Relaxed point defects in Zn2SiO4 (I-42d)

Each is one defect in a periodic cell, named by the atoms that it adds and removes. Nearby atoms may have rearranged, and its site needn't be the most stable one. Unless it was free, the lattice is the bulk crystal's, which may come from another functional.

Rh in place of one Si atom (O32RhSi7Zn16, charge +3, atomic moments summing to 1.9 μB), loosely relaxed in r2SCAN:
56
Lattice="0 7.0126 -6.4412 7.0126 0 -6.4412 -7.0126 0 -6.4412" pbc="T T T"
O 0.068 5.094 -17.008
O -2.232 6.893 -15.402
Zn -1.077 5.319 -15.347
O 0.093 5.679 -13.837
O -0.088 1.429 -13.726
Zn 1.728 4.653 -13.692
O 3.424 5.642 -13.62
O -3.676 5.692 -13.52
Rh -0.001 0.02 -12.571
O 1.35 3.381 -12.245
O -1.36 3.623 -12.175
Zn 2.592 1.916 -12.079
Zn 4.422 5.121 -12.077
Zn -2.386 5.297 -12.088
O -1.343 6.937 -11.969
O 5.342 6.915 -11.909
Si 0.007 3.443 -11.307
O -0.072 1.936 -10.581
O -3.5 2.156 -10.552
O 3.691 2.18 -10.543
O -3.515 4.886 -10.549
O 3.316 4.852 -10.547
Zn 1.687 5.929 -10.461
Zn -1.872 1.196 -10.303
O 0.138 4.714 -10.282
Zn -5.149 5.838 -10.3
Si -3.505 3.52 -9.656
Si 3.503 3.517 -9.624
O 2.228 0.143 -8.96
Zn 1.073 1.717 -8.91
Zn -5.858 1.805 -8.931
Zn -1.15 5.234 -8.926
O -2.046 6.946 -8.905
O -4.893 3.498 -8.78
O -2.117 3.54 -8.78
O 2.156 3.332 -8.715
O 4.851 3.705 -8.716
Si -3.572 0.006 -8.037
Si 3.569 0.018 -8.036
O -0.095 1.356 -7.399
O 0.087 5.615 -7.282
O -3.425 1.395 -7.181
Zn -1.727 2.386 -7.25
Zn 5.187 2.523 -7.239
Zn 1.819 4.513 -7.237
O 3.671 1.344 -7.076
Si -0.002 0.012 -6.467
O -1.352 3.655 -5.799
O 1.355 3.416 -5.73
Zn 2.378 1.743 -5.647
O -5.342 0.118 -5.471
O 1.338 0.101 -5.525
Si -0.011 3.593 -4.859
Zn -1.689 1.105 -4.017
O -0.141 2.318 -3.839
O 2.044 0.09 -2.466

Rh in place of one Si atom (O32RhSi7Zn16, charge -3, atomic moments summing to 1.7 μB), loosely relaxed in r2SCAN:
56
Lattice="0 7.0126 -6.4412 7.0126 0 -6.4412 -7.0126 0 -6.4412" pbc="T T T"
O 0.118 4.752 -16.724
O -2.073 6.933 -15.413
Zn -1.15 5.203 -15.283
Si -3.443 7.002 -14.507
O -3.394 5.535 -13.765
O 0.073 5.653 -13.781
O 0.031 1.603 -13.695
Zn 1.708 4.566 -13.718
O 3.338 5.637 -13.651
Rh 0.002 -0.001 -12.209
Zn 2.306 1.705 -12.179
O -1.376 3.635 -12.177
Zn 4.708 5.305 -12.176
O -4.929 6.819 -12.192
O 1.389 3.478 -12.111
Zn -2.461 5.282 -12.062
O -1.364 6.933 -11.975
Si -0.02 3.562 -11.27
O -3.396 2.163 -10.552
O 3.53 2.151 -10.603
O -3.614 4.853 -10.551
O 3.486 4.86 -10.602
Zn -1.703 1.053 -10.513
Zn 1.812 5.868 -10.482
Zn -5.307 5.965 -10.516
O 0.07 4.953 -10.403
O -0.114 2.262 -10.284
Si 3.509 3.505 -9.679
Si -3.505 3.508 -9.642
O 2.08 0.082 -8.971
O -2.204 6.951 -8.984
Zn -5.951 1.678 -8.803
Zn 1.154 1.811 -8.842
O 2.138 3.513 -8.784
O 4.881 3.498 -8.786
Zn -1.056 5.335 -8.803
O -4.855 3.365 -8.738
O -2.153 3.649 -8.74
Si 3.45 0.012 -8.068
O -0.069 1.361 -7.339
O 3.404 1.476 -7.322
Zn -1.702 2.45 -7.278
O -0.027 5.408 -7.253
O -3.331 1.377 -7.209
Zn 5.263 2.236 -7.188
Zn 1.756 4.782 -7.188
Si 0.003 0.001 -6.433
O 4.935 0.189 -5.742
O 1.381 3.38 -5.737
O -1.385 3.535 -5.669
Zn 2.464 1.732 -5.623
O 1.369 0.08 -5.535
Si 0.025 3.453 -4.829
Zn -1.807 1.147 -4.042
O -0.064 2.062 -3.962
O 2.21 0.063 -2.541

Rh in place of one Si atom (O32RhSi7Zn16, charge -2, atomic moments summing to 0.9 μB), loosely relaxed in r2SCAN:
56
Lattice="0 7.0126 -6.4412 7.0126 0 -6.4412 -7.0126 0 -6.4412" pbc="T T T"
Rh 0.001 7.01 -18.75
O 0.083 4.904 -16.854
O -2.1 6.931 -15.422
Zn -1.138 5.231 -15.31
Si -3.467 7.007 -14.507
O 0.067 5.658 -13.799
Zn 1.698 4.579 -13.727
O -3.442 5.558 -13.733
O 3.338 5.622 -13.669
O 0.023 1.629 -13.641
Zn 2.412 1.784 -12.156
O -1.37 3.627 -12.17
Zn 4.603 5.227 -12.156
O -4.977 6.937 -12.155
O 1.406 3.489 -12.119
Zn -2.43 5.281 -12.077
O -1.35 6.937 -11.966
Si -0.007 3.515 -11.28
O -3.426 2.162 -10.566
O 3.576 2.155 -10.567
O -3.583 4.852 -10.566
O 3.44 4.857 -10.566
Zn -1.793 1.054 -10.53
Zn 1.769 5.869 -10.463
Zn -5.211 5.965 -10.53
O -0.081 2.12 -10.402
O 0.077 4.865 -10.347
Si -3.505 3.507 -9.653
Si 3.51 3.506 -9.647
O 2.106 0.086 -8.979
O -2.166 6.942 -8.966
Zn 1.142 1.785 -8.865
Zn -5.947 1.707 -8.766
O -4.872 3.398 -8.764
O 2.136 3.465 -8.758
O 4.886 3.548 -8.761
O -2.139 3.615 -8.764
Zn -1.062 5.304 -8.769
Si 3.474 0.007 -8.067
O -0.061 1.356 -7.355
O 3.451 1.454 -7.29
Zn -1.692 2.435 -7.288
O -3.332 1.391 -7.227
Zn 5.26 2.29 -7.206
Zn 1.76 4.725 -7.206
O -0.02 5.371 -7.205
Si 0.003 0 -6.442
O 4.981 0.073 -5.708
O 1.375 3.387 -5.727
O -1.403 3.522 -5.676
Zn 2.435 1.733 -5.636
O 1.357 0.076 -5.525
Si 0.012 3.501 -4.84
Zn -1.762 1.146 -4.023
O -0.072 2.154 -3.902
O 2.171 0.071 -2.522

Rh in place of one Si atom (O32RhSi7Zn16, atomic moments summing to 1 μB), loosely relaxed in r2SCAN:
56
Lattice="0 7.0126 -6.4412 7.0126 0 -6.4412 -7.0126 0 -6.4412" pbc="T T T"
Rh 0.002 7.011 -18.925
O 0.066 5.035 -16.979
O -2.137 6.918 -15.4
Zn -1.097 5.27 -15.348
Si -3.502 7.006 -14.498
O 0.072 5.661 -13.818
O -0.059 1.465 -13.731
Zn 1.715 4.619 -13.712
O -3.545 5.62 -13.632
O 3.381 5.628 -13.645
O 1.386 3.437 -12.186
O -1.357 3.601 -12.188
Zn 2.522 1.845 -12.102
Zn 4.495 5.17 -12.101
Zn -2.385 5.27 -12.092
O -1.34 6.935 -11.962
O 5.154 6.974 -11.996
Si 0.006 3.458 -11.306
O -3.473 2.16 -10.566
O -3.534 4.853 -10.565
O -0.061 1.982 -10.535
O 3.648 2.164 -10.543
O 3.37 4.849 -10.542
Zn -1.866 1.113 -10.44
Zn -5.14 5.902 -10.44
Zn 1.712 5.883 -10.45
O 0.097 4.758 -10.31
Si -3.504 3.506 -9.651
Si 3.509 3.506 -9.625
O 2.142 0.096 -8.957
O -2.137 6.933 -8.958
Zn 1.101 1.743 -8.906
Zn -5.903 1.74 -8.823
O -4.883 3.442 -8.77
O -2.124 3.57 -8.769
Zn -1.106 5.273 -8.824
O 2.142 3.386 -8.733
O 4.877 3.626 -8.733
Si 3.508 0.007 -8.057
O -0.068 1.352 -7.375
Zn -1.711 2.394 -7.27
O 0.066 5.546 -7.292
O -3.377 1.385 -7.204
O 3.551 1.394 -7.191
Zn 5.241 2.382 -7.242
Zn 1.779 4.63 -7.243
Si 0.003 0 -6.455
Zn 2.39 1.743 -5.652
O 1.362 3.413 -5.747
O -1.382 3.578 -5.745
O -5.149 0.04 -5.554
O 1.346 0.079 -5.522
Si -0.001 3.557 -4.865
Zn -1.706 1.131 -4.008
O -0.093 2.258 -3.868
O 2.142 0.081 -2.517

Rh in place of one Si atom (O32RhSi7Zn16, charge +2, atomic moments summing to 0.9 μB), loosely relaxed in r2SCAN:
56
Lattice="0 7.0126 -6.4412 7.0126 0 -6.4412 -7.0126 0 -6.4412" pbc="T T T"
O 0.063 5.063 -16.984
O -2.201 6.904 -15.393
Zn -1.084 5.304 -15.34
O -0.096 1.452 -13.752
O 0.088 5.676 -13.829
Zn 1.725 4.647 -13.698
O 3.412 5.645 -13.617
O -3.651 5.681 -13.539
Rh 0 0.022 -12.572
O 1.362 3.406 -12.225
O -1.361 3.625 -12.172
Zn 2.577 1.915 -12.087
Zn 4.439 5.124 -12.087
Zn -2.389 5.293 -12.083
O -1.345 6.939 -11.968
O 5.333 6.918 -11.926
Si 0.008 3.46 -11.305
O -0.065 1.969 -10.554
O -3.478 2.16 -10.558
O -3.536 4.878 -10.554
O 3.673 2.175 -10.54
O 3.337 4.856 -10.545
Zn 1.697 5.924 -10.453
Zn -1.854 1.185 -10.325
O 0.128 4.741 -10.294
Zn -5.164 5.849 -10.321
Si -3.506 3.518 -9.652
Si 3.504 3.517 -9.624
O 2.198 0.133 -8.951
Zn 1.081 1.734 -8.903
Zn -5.886 1.784 -8.899
Zn -1.125 5.252 -8.892
O -2.085 6.938 -8.923
O -4.89 3.477 -8.773
O -2.122 3.558 -8.772
O 2.151 3.353 -8.72
O 4.857 3.685 -8.721
Si -3.553 0.004 -8.04
Si 3.55 0.02 -8.038
O -0.089 1.357 -7.39
Zn -1.724 2.39 -7.255
O 0.089 5.593 -7.303
O -3.413 1.391 -7.177
Zn 5.199 2.5 -7.236
Zn 1.802 4.544 -7.237
O 3.645 1.355 -7.095
Si -0.002 0.011 -6.461
O -1.365 3.63 -5.78
O 1.355 3.417 -5.729
Zn 2.379 1.747 -5.642
O -5.334 0.119 -5.484
O 1.34 0.097 -5.525
Si -0.012 3.577 -4.859
Zn -1.697 1.108 -4.009
O -0.131 2.292 -3.854
O 2.083 0.097 -2.486

Co in place of one Si atom (CoO32Si7Zn16, charge -1, atomic moments summing to 3.8 μB), loosely relaxed in r2SCAN:
56
Lattice="0 7.0126 -6.4412 7.0126 0 -6.4412 -7.0126 0 -6.4412" pbc="T T T"
O 0.124 4.833 -16.787
O -2.126 6.93 -15.351
Zn -1.089 5.275 -15.321
Si 3.508 7.002 -14.476
O -0.095 1.518 -13.919
O 0.096 5.655 -13.793
Zn 1.749 4.602 -13.677
O 3.41 5.636 -13.58
O -3.606 5.658 -13.586
O 1.358 3.407 -12.18
O -1.374 3.608 -12.189
Zn 2.411 1.752 -12.056
Zn -2.411 5.267 -12.089
Zn 4.606 5.261 -12.055
O -1.356 6.92 -11.977
O 5.499 6.913 -11.842
Si -0.01 3.509 -11.291
O -3.439 2.154 -10.568
O 3.646 2.16 -10.575
O -3.569 4.86 -10.567
O 3.371 4.852 -10.575
Zn -1.776 1.122 -10.432
O 0.084 4.885 -10.416
Zn -5.231 5.893 -10.432
Zn 1.74 5.92 -10.449
O -0.119 2.18 -10.346
Si -3.503 3.507 -9.662
Si 3.509 3.506 -9.664
O -2.176 6.895 -8.981
O 2.131 0.084 -8.909
Zn 1.094 1.739 -8.879
Zn -5.889 1.778 -8.892
Zn -1.118 5.236 -8.893
O -4.857 3.441 -8.756
O 2.163 3.369 -8.753
O -2.15 3.572 -8.756
O 4.856 3.644 -8.754
Si -3.502 0.013 -8.035
O 0.099 5.496 -7.479
O -0.091 1.358 -7.351
Zn 5.265 2.411 -7.272
Zn 1.753 4.604 -7.273
Zn -1.744 2.412 -7.236
O -3.405 1.377 -7.138
O 3.612 1.356 -7.143
Co -7.011 0 -6.441
Si 0.003 0 -6.443
O 1.379 3.407 -5.749
O -1.354 3.607 -5.738
Zn 2.414 1.747 -5.648
O 1.362 0.093 -5.535
O -5.495 0.099 -5.402
Si 0.016 3.505 -4.85
Zn -1.735 1.093 -4.008
O -0.078 2.128 -3.976
O 2.182 0.12 -2.54

Co in place of one Si atom (CoO32Si7Zn16, charge +1, atomic moments summing to 3.8 μB), relaxed in r2SCAN:
56
Lattice="0 7.0126 -6.4412 7.0126 0 -6.4412 -7.0126 0 -6.4412" pbc="T T T"
O 0.1 4.918 -16.837
O -2.189 6.898 -15.439
Zn -1.089 5.28 -15.308
O -0.095 1.51 -13.758
O 0.097 5.663 -13.804
Zn 1.735 4.609 -13.693
O 3.396 5.648 -13.608
O -3.613 5.663 -13.574
O 1.352 3.393 -12.196
O -1.363 3.617 -12.161
Zn 2.487 1.816 -12.094
Zn 4.53 5.198 -12.094
Zn -2.401 5.28 -12.074
O -1.348 6.919 -11.964
O 5.504 6.913 -12.01
Si 0.003 3.483 -11.271
O -3.424 2.147 -10.57
O 3.647 2.159 -10.576
O -3.583 4.867 -10.57
O 3.371 4.854 -10.576
Zn 1.736 5.922 -10.457
Zn -1.779 1.114 -10.45
O -0.095 2.096 -10.396
Zn -5.227 5.899 -10.448
O 0.117 4.823 -10.332
Si -3.503 3.507 -9.663
Si 3.509 3.507 -9.66
O 2.194 0.116 -8.997
Zn 1.093 1.733 -8.867
Zn -5.896 1.784 -8.878
Zn -1.112 5.231 -8.878
O -2.091 6.917 -8.928
O -4.865 3.428 -8.758
O -2.142 3.585 -8.757
O 2.159 3.37 -8.746
O 4.858 3.643 -8.746
Si -3.526 0.001 -8.057
Si 3.532 0 -8.056
O -0.092 1.35 -7.362
Zn -1.729 2.404 -7.251
O 0.099 5.504 -7.316
O -3.391 1.366 -7.166
Zn 5.201 2.48 -7.231
Zn 1.817 4.534 -7.231
O 3.618 1.352 -7.132
Co -7.01 0 -6.44
Si 0.003 0 -6.442
O -1.348 3.62 -5.754
O 1.368 3.397 -5.72
O -5.499 0.1 -5.567
Zn 2.405 1.734 -5.632
O 1.353 0.094 -5.522
Si 0.002 3.531 -4.829
Zn -1.73 1.091 -4.017
O -0.112 2.191 -3.89
O 2.096 0.098 -2.487

Co in place of one Si atom (CoO32Si7Zn16, charge -3, atomic moments summing to 2.3 μB), loosely relaxed in r2SCAN:
56
Lattice="0 7.0126 -6.4412 7.0126 0 -6.4412 -7.0126 0 -6.4412" pbc="T T T"
O 0.097 4.845 -16.796
O -2.107 6.942 -15.355
Zn -1.115 5.252 -15.305
Si 3.495 7.004 -14.483
O -0.005 1.669 -13.819
O 0.085 5.654 -13.787
Zn 1.74 4.587 -13.684
O -3.539 5.617 -13.648
O 3.395 5.633 -13.602
Co 0.002 0 -12.858
O -1.377 3.616 -12.169
Zn 2.365 1.736 -12.084
O 1.393 3.454 -12.131
Zn -2.423 5.275 -12.079
Zn 4.65 5.276 -12.083
O -1.357 6.931 -11.974
O -5.308 7.003 -11.963
Si -0.007 3.513 -11.287
O -3.439 2.154 -10.561
O 3.605 2.157 -10.571
O -3.569 4.86 -10.559
O 3.412 4.857 -10.569
Zn -1.761 1.102 -10.456
Zn -5.248 5.912 -10.454
Zn 1.76 5.894 -10.453
O -0.092 2.169 -10.355
O 0.077 4.892 -10.412
Si -3.504 3.507 -9.661
Si 3.509 3.507 -9.66
O -2.18 6.914 -8.979
O 2.112 0.073 -8.914
Zn -5.909 1.762 -8.868
Zn 1.12 1.762 -8.863
Zn -1.1 5.252 -8.869
O -4.859 3.441 -8.764
O 2.155 3.412 -8.755
O -2.148 3.572 -8.765
O 4.863 3.6 -8.757
Si -3.489 0.01 -8.042
O 0.009 5.344 -7.378
O -0.08 1.36 -7.344
O -3.39 1.38 -7.159
O 3.547 1.396 -7.206
Zn -1.735 2.426 -7.242
Zn 5.274 2.354 -7.239
Zn 1.745 4.662 -7.239
Si 0.003 0 -6.438
O 1.382 3.399 -5.729
O -1.388 3.559 -5.69
Zn 2.428 1.739 -5.639
O 5.313 0.008 -5.52
O 1.363 0.082 -5.533
Si 0.012 3.501 -4.846
Zn -1.756 1.121 -4.014
O -0.071 2.121 -3.972
O 2.185 0.101 -2.537

Co in place of one Si atom (CoO32Si7Zn16, charge -2, atomic moments summing to 2.9 μB), loosely relaxed in r2SCAN:
56
Lattice="0 7.0126 -6.4412 7.0126 0 -6.4412 -7.0126 0 -6.4412" pbc="T T T"
Co 0.002 7.012 -19.304
O 0.101 4.837 -16.792
O -2.111 6.94 -15.355
Zn -1.12 5.254 -15.311
Si 3.5 7.004 -14.482
O 0.008 1.681 -13.806
O 0.085 5.655 -13.795
Zn 1.736 4.586 -13.695
O -3.554 5.621 -13.64
O 3.393 5.63 -13.604
O -1.376 3.624 -12.17
Zn 2.365 1.746 -12.087
O 1.398 3.468 -12.127
Zn -2.422 5.279 -12.084
Zn 4.65 5.266 -12.086
O -1.355 6.931 -11.977
O 5.326 6.999 -11.943
Si -0.006 3.519 -11.287
O -3.439 2.153 -10.568
O 3.604 2.155 -10.565
O -3.569 4.862 -10.567
O 3.412 4.858 -10.564
Zn -1.763 1.103 -10.46
Zn -5.246 5.912 -10.458
Zn 1.762 5.891 -10.46
O -0.096 2.176 -10.353
O 0.077 4.898 -10.407
Si -3.504 3.507 -9.668
Si 3.509 3.506 -9.655
O -2.175 6.914 -8.982
O 2.117 0.075 -8.913
Zn -5.909 1.763 -8.863
Zn 1.123 1.76 -8.87
Zn -1.1 5.251 -8.864
O -4.858 3.441 -8.769
O -2.148 3.571 -8.77
O 2.156 3.407 -8.748
O 4.863 3.604 -8.75
Si -3.494 0.01 -8.041
O -0.079 1.359 -7.352
O -0.003 5.33 -7.366
Zn -1.73 2.428 -7.253
O -3.387 1.383 -7.161
O 3.562 1.392 -7.196
Zn 5.284 2.355 -7.24
Zn 1.735 4.661 -7.24
Si 0.003 0 -6.445
O 1.381 3.391 -5.729
O -1.394 3.546 -5.685
Zn 2.425 1.736 -5.644
O -5.321 0.011 -5.503
O 1.362 0.082 -5.537
Si 0.011 3.495 -4.845
Zn -1.757 1.124 -4.02
O -0.071 2.115 -3.968
O 2.18 0.101 -2.54

Co in place of one Si atom (CoO32Si7Zn16, atomic moments summing to 4.8 μB), relaxed in r2SCAN:
56
Lattice="0 7.0126 -6.4412 7.0126 0 -6.4412 -7.0126 0 -6.4412" pbc="T T T"
O 0.112 4.872 -16.81
O -2.154 6.912 -15.383
Zn -1.087 5.276 -15.313
Si 3.521 7.009 -14.481
O -0.107 1.489 -13.873
O 0.101 5.659 -13.798
Zn 1.746 4.604 -13.686
O 3.406 5.643 -13.589
O -3.621 5.664 -13.569
O 1.352 3.389 -12.198
O -1.367 3.611 -12.18
Zn 2.451 1.778 -12.071
Zn 4.566 5.236 -12.071
Zn -2.407 5.269 -12.081
O -1.352 6.914 -11.97
O 5.526 6.901 -11.892
Si -0.002 3.495 -11.285
O -3.428 2.149 -10.569
O 3.647 2.16 -10.576
O -3.58 4.865 -10.567
O 3.37 4.853 -10.575
Zn 1.74 5.924 -10.455
Zn -1.774 1.116 -10.426
O -0.107 2.143 -10.368
O 0.102 4.857 -10.385
Zn -5.233 5.898 -10.426
Si -3.504 3.507 -9.662
Si 3.509 3.506 -9.662
O -2.139 6.906 -8.957
O 2.16 0.102 -8.941
Zn 1.091 1.738 -8.87
Zn -5.894 1.777 -8.9
Zn -1.114 5.237 -8.9
O -4.862 3.43 -8.757
O -2.146 3.583 -8.757
O 2.162 3.368 -8.749
O 4.856 3.644 -8.749
Si -3.515 0.005 -8.041
O -0.097 1.354 -7.356
O 0.112 5.524 -7.433
Zn 5.24 2.448 -7.255
Zn 1.779 4.567 -7.256
Zn -1.741 2.41 -7.244
O 3.627 1.35 -7.127
O -3.4 1.37 -7.147
Co -7.01 0 -6.442
Si 0.003 0 -6.443
O -1.347 3.625 -5.756
O 1.372 3.404 -5.74
Zn 2.411 1.745 -5.641
O -5.521 0.112 -5.451
O 1.358 0.098 -5.529
Si 0.007 3.519 -4.845
Zn -1.734 1.089 -4.015
O -0.097 2.157 -3.945
O 2.144 0.109 -2.516

Co in place of one Si atom (CoO32Si7Zn16, charge +2, atomic moments summing to 2.8 μB), relaxed in r2SCAN:
56
Lattice="0 7.0126 -6.4412 7.0126 0 -6.4412 -7.0126 0 -6.4412" pbc="T T T"
O 0.096 4.934 -16.84
O -2.199 6.89 -15.441
Zn -1.08 5.283 -15.296
Si -3.532 7.01 -14.496
O -0.154 1.446 -13.798
O 0.107 5.663 -13.799
Zn 1.742 4.614 -13.68
O -3.62 5.665 -13.562
O 3.407 5.656 -13.592
O 1.331 3.347 -12.229
O -1.368 3.609 -12.163
Zn 2.486 1.798 -12.084
Zn 4.531 5.216 -12.084
Zn -2.402 5.277 -12.064
O -1.348 6.91 -11.958
O 5.545 6.955 -12.014
Si -0.001 3.467 -11.274
O -3.428 2.145 -10.556
O 3.656 2.161 -10.593
O -3.578 4.869 -10.556
O 3.361 4.852 -10.593
Zn 1.73 5.931 -10.459
Zn -1.781 1.134 -10.412
O -0.09 2.08 -10.399
Zn -5.226 5.879 -10.411
O 0.128 4.805 -10.336
Si -3.503 3.507 -9.652
Si 3.509 3.506 -9.671
O 2.204 0.123 -8.999
Zn 1.085 1.73 -8.855
Zn -5.889 1.785 -8.91
Zn -1.12 5.231 -8.911
O -2.084 6.916 -8.923
O 2.163 3.362 -8.752
O 4.854 3.651 -8.752
O -4.866 3.428 -8.744
O -2.14 3.586 -8.744
Si 3.537 0.004 -8.054
O -0.103 1.349 -7.358
O 0.158 5.568 -7.358
Zn -1.737 2.4 -7.238
Zn 5.175 2.501 -7.232
Zn 1.842 4.513 -7.233
O 3.625 1.349 -7.12
O -3.401 1.357 -7.15
Si 0.003 0 -6.436
O -1.326 3.667 -5.787
O 1.372 3.405 -5.722
O -5.538 0.058 -5.572
Zn 2.406 1.737 -5.622
O 1.353 0.103 -5.516
Si 0.006 3.547 -4.833
Zn -1.725 1.083 -4.019
O -0.123 2.209 -3.895
O 2.088 0.099 -2.48
Co 0.004 0 -0.015
